Relaxed structures: Fd-3m C(111) on P63/mmc BN(0001)

1 cell of C(111) on 1 of BN(0001), with [1-10] along [11-20]; the film is strained by −0.6% and −0.6% in the plane and +0.2% along its normal. The learned potential PET-MAD placed the film on the substrate, for up to three pairs of terminations. DFT then relaxed up to 6 Å on each side of the interface, with the rest of the substrate held and the rest of the film rigid, and the same atoms of each slab alone.

The strained slab of Fd-3m C(111) alone (C14H), relaxed in r2SCAN+rVV10:
15
Lattice="2.5023 0 0 -1.2511 2.1671 0 0 0 28" pbc="T T F"
C 1.163 0.679 7.166
C 1.163 2.123 7.436
C 1.17 2.123 9.13
C -0.081 1.401 9.612
C -0.085 1.4 11.171
C 1.166 0.677 11.685
C 1.166 0.677 13.229
C 1.166 2.122 13.744
C 1.166 2.122 15.288
C -0.085 1.4 15.803
C -0.085 1.4 17.341
C 1.166 0.677 17.854
C 1.166 0.678 19.396
C 1.166 2.123 19.881
H 1.167 2.123 20.981
